Relaxed structures from a DFT study of these cases:
- a Si dangling bond (backed by three Si, a model of the Pb1 centre) with Sb in place of the Si near the interface of SiO2 on Si(001)
- a Si dangling bond (backed by three Si, a model of the Pb1 centre) near the interface of SiO2 on Si(001)

They can include metastable forms and reference structures, such as a clean host or a free molecule. Learned potentials proposed many of the starting structures, and made any amorphous part.

A periodic cell (H5O86SbSi165), relaxed in HSE06:
257
Lattice="12.1738 0 0 0 12.1738 0 -0.3008 0.1299 29.8115" pbc="T T T"
O 0.967 8.334 0.039
O 5.984 6.076 0.133
Si 9.365 11.267 0.105
O 3.824 1.385 0.254
Sb 6.856 10.498 0.302
Si 2.463 8.958 0.42
O 10.39 10.098 0.512
Si 2.273 0.929 0.568
Si 4.49 5.566 0.65
Si 5.298 1.927 0.737
Si 7.47 6.611 0.705
Si 11.727 7.686 0.659
Si 11.913 3.915 0.772
Si 9.571 3.291 0.929
O 9.839 0.319 1.021
Si 2.328 10.986 1.704
Si 3.52 7.347 1.838
Si 10.9 9.439 1.945
Si 6.103 0.109 1.992
Si 1.121 2.435 1.977
Si 12.103 5.878 2.012
Si 7.212 8.56 1.988
Si 4.821 3.753 2.084
Si 8.421 4.965 2.067
Si 9.656 1.396 2.241
Si 0.516 10.418 3.18
Si 4.166 11.565 3.18
Si 2.924 3.145 3.335
Si 1.77 6.644 3.277
Si 5.32 8.001 3.268
Si 6.643 4.285 3.431
Si 10.251 5.56 3.413
Si 9.043 9.095 3.359
Si 7.812 0.688 3.47
Si 11.584 1.776 3.463
Si 3.541 1.226 4.585
Si 1.126 8.551 4.557
Si 4.751 9.803 4.649
Si 10.877 3.676 4.704
Si 2.366 4.92 4.739
Si 5.991 6.175 4.665
Si 8.441 10.958 4.695
Si 12.125 12.107 4.74
Si 7.204 2.485 4.811
Si 9.655 7.345 4.785
Si 1.776 0.612 6.034
Si 5.33 1.835 6.037
Si 11.526 7.972 6.036
Si 2.927 9.157 5.987
Si 6.592 10.367 6.03
Si 9.066 3.077 6.093
Si 0.52 4.305 6.056
Si 4.201 5.527 6.057
Si 7.8 6.737 6.075
Si 10.261 11.555 6.063
Si 9.667 1.23 7.407
Si 1.138 2.456 7.379
Si 4.774 3.675 7.395
Si 8.429 4.905 7.425
Si -0.073 6.134 7.4
Si 3.564 7.354 7.389
Si 7.202 8.559 7.423
Si 10.879 9.755 7.431
Si 2.355 10.967 7.391
Si 5.982 12.195 7.39
Si 7.82 0.639 8.739
Si 11.49 1.859 8.75
Si 2.953 3.077 8.747
Si 6.598 4.272 8.764
Si 10.27 5.523 8.756
Si 1.751 6.724 8.755
Si 5.385 7.938 8.776
Si 9.041 9.144 8.78
Si 0.528 10.395 8.766
Si 4.168 11.573 8.755
Si -0.079 0.055 10.12
Si 3.557 1.245 10.096
Si 7.23 2.458 10.117
Si 10.893 3.694 10.11
Si 2.369 4.897 10.115
Si 5.983 6.091 10.135
Si 9.634 7.304 10.139
Si 1.119 8.547 10.095
Si 4.781 9.766 10.12
Si 8.432 10.998 10.102
Si 5.388 1.845 11.445
Si 2.943 9.137 11.441
Si 1.741 0.662 11.482
Si 9.058 3.103 11.466
Si 0.564 4.275 11.472
Si 4.166 5.493 11.519
Si 7.811 6.676 11.508
Si 11.475 7.926 11.457
Si 6.607 10.397 11.46
Si 10.255 11.628 11.455
Si 9.676 1.298 12.819
Si 4.802 3.636 12.846
Si -0.038 6.101 12.805
Si 3.527 7.346 12.848
Si 7.184 8.548 12.78
Si 10.828 9.767 12.762
Si 2.326 10.96 12.762
Si 5.993 12.224 12.824
Si 1.182 2.483 12.891
Si 8.439 4.861 12.916
Si 8.985 9.2 14.107
Si 0.496 10.322 14.082
Si 4.136 11.553 14.119
Si 7.824 0.75 14.156
Si 11.491 1.901 14.207
Si 10.351 5.508 14.178
Si 1.732 6.695 14.241
Si 5.369 7.978 14.154
Si 3.046 3.011 14.283
Si 6.572 4.222 14.275
Si 9.716 7.403 15.418
Si 8.368 11.067 15.424
Si -0.103 12.15 15.41
Si 5.972 6.164 15.478
Si 1.051 8.543 15.548
Si 4.77 9.785 15.531
Si 3.587 1.097 15.616
Si 10.919 3.711 15.63
Si 2.5 4.894 15.593
Si 7.142 2.39 15.744
Si 7.939 6.596 16.634
Si 10.279 11.431 16.711
Si 1.775 0.096 16.795
Si 2.833 9.35 16.806
Si 6.436 10.927 16.757
Si 8.881 3.559 16.878
Si 0.682 4.318 16.918
Si 11.249 8.456 16.869
Si 5.53 1.038 16.99
Si 4.304 5.572 17.004
O 8.287 5.069 17.106
O 10.734 9.95 17.235
O 2.324 10.817 17.306
O 0.398 5.767 17.602
H 4.792 4.345 17.7
H 10.036 0.136 17.884
O 7.846 7.633 17.889
O 3.082 8.418 18.143
O 1.269 0.758 18.192
O 1.054 3.336 18.167
O 6.876 10.158 18.151
O 9.211 3.114 18.419
O 11.341 7.835 18.375
Si 4.152 7.297 18.643
Si 11.701 6.34 18.831
Si 7.03 8.681 18.796
O 5.545 8.069 18.95
Si 1.59 2.087 19.032
O 10.363 5.466 18.976
Si 4.603 1.327 19.202
O 3.2 2.181 19.228
Si 9.664 4.15 19.587
O 4.309 12.014 19.816
O 3.729 6.717 20.123
O 5.629 2.106 20.184
O 0.398 6.328 20.169
O 7.837 8.831 20.183
O 0.787 1.979 20.433
O 8.411 4.643 20.448
O 10.762 3.408 20.469
H 2.125 11.004 20.626
O 6.086 5.735 20.802
O 10.593 0.873 21.126
O 8.002 1.461 21.088
H 2.404 7.955 21.063
O 8.724 11.145 21.129
Si 3.459 11.392 21.075
Si 11.538 2.197 21.166
Si 4.712 6.359 21.383
Si 6.551 2.018 21.509
Si 7.272 4.921 21.531
Si 8.124 9.697 21.518
Si 9.12 0.438 21.65
Si 0.536 6.953 21.647
O 1.703 8.061 21.711
O 4.214 10.108 21.703
O 6.719 3.511 22.101
O 11.322 7.649 22.057
O 3.353 0.356 22.223
O 5.05 7.701 22.202
O 4.015 5.235 22.304
O 6.727 9.807 22.306
O 9.196 9.023 22.496
O 5.864 1.077 22.642
O 0.807 5.697 22.626
Si 5.241 9.256 22.595
O 11.776 2.658 22.696
O 7.769 5.811 22.788
Si 4.343 1.141 23.222
O 3.909 2.689 23.179
O 9.976 4.578 23.205
Si 10.385 8.233 23.217
O 9.056 0.532 23.264
Si 3.889 4.239 23.572
Si 11.014 3.517 23.836
Si 8.957 5.642 23.872
O 9.726 7.038 24.095
Si 1.094 5.317 24.159
O 11.274 9.147 24.22
O 5.004 9.422 24.195
O 2.472 4.514 24.275
O 11.323 0.249 24.469
Si 9.873 0.94 24.586
O 4.253 0.465 24.697
O 10.12 2.526 24.739
O -0.07 4.329 24.708
O 5.055 4.529 24.662
O 1.159 6.67 25.02
O 1.712 12 24.977
O 4.81 7.059 25.157
O 8.415 5.106 25.287
Si 5.441 8.512 25.466
O 7.065 8.509 25.627
Si 0.237 12.156 25.618
Si 11.19 9.37 25.83
Si 3.098 12.282 25.776
O 9.087 0.455 25.887
Si 4.955 5.615 25.857
O 9.603 9.407 26.113
O -0.236 10.743 26.29
Si 1.139 7.373 26.469
O 2.275 8.523 26.505
O 0.331 1.303 26.592
O 11.885 8.13 26.623
Si 8.089 9.265 26.634
O 6.293 5.737 26.74
O 3.314 11.01 26.74
O 2.921 1.394 26.751
Si 7.76 5.071 26.757
O 3.696 5.22 26.767
O 7.501 10.762 26.829
O 4.819 8.987 26.886
O 7.459 3.558 27.214
Si 8.323 12.109 27.186
Si 3.325 9.485 27.266
Si 1.571 1.925 27.478
O 1.761 3.546 27.634
O 1.409 6.202 27.573
O 7.317 1.046 27.766
Si 2.495 5.001 27.812
O 8.728 5.877 27.78
O 8.178 8.467 28.035
Si 7.302 2.517 28.43
O 9.376 11.752 28.361
Si 8.74 7.151 28.811
O 1.288 1.218 28.909
O 3.002 9.385 28.85
H -0.165 4.277 29.173
O 5.915 2.575 29.278
O 3.175 5.173 29.275
O 10.265 7.422 29.35
O 8.571 2.823 29.373
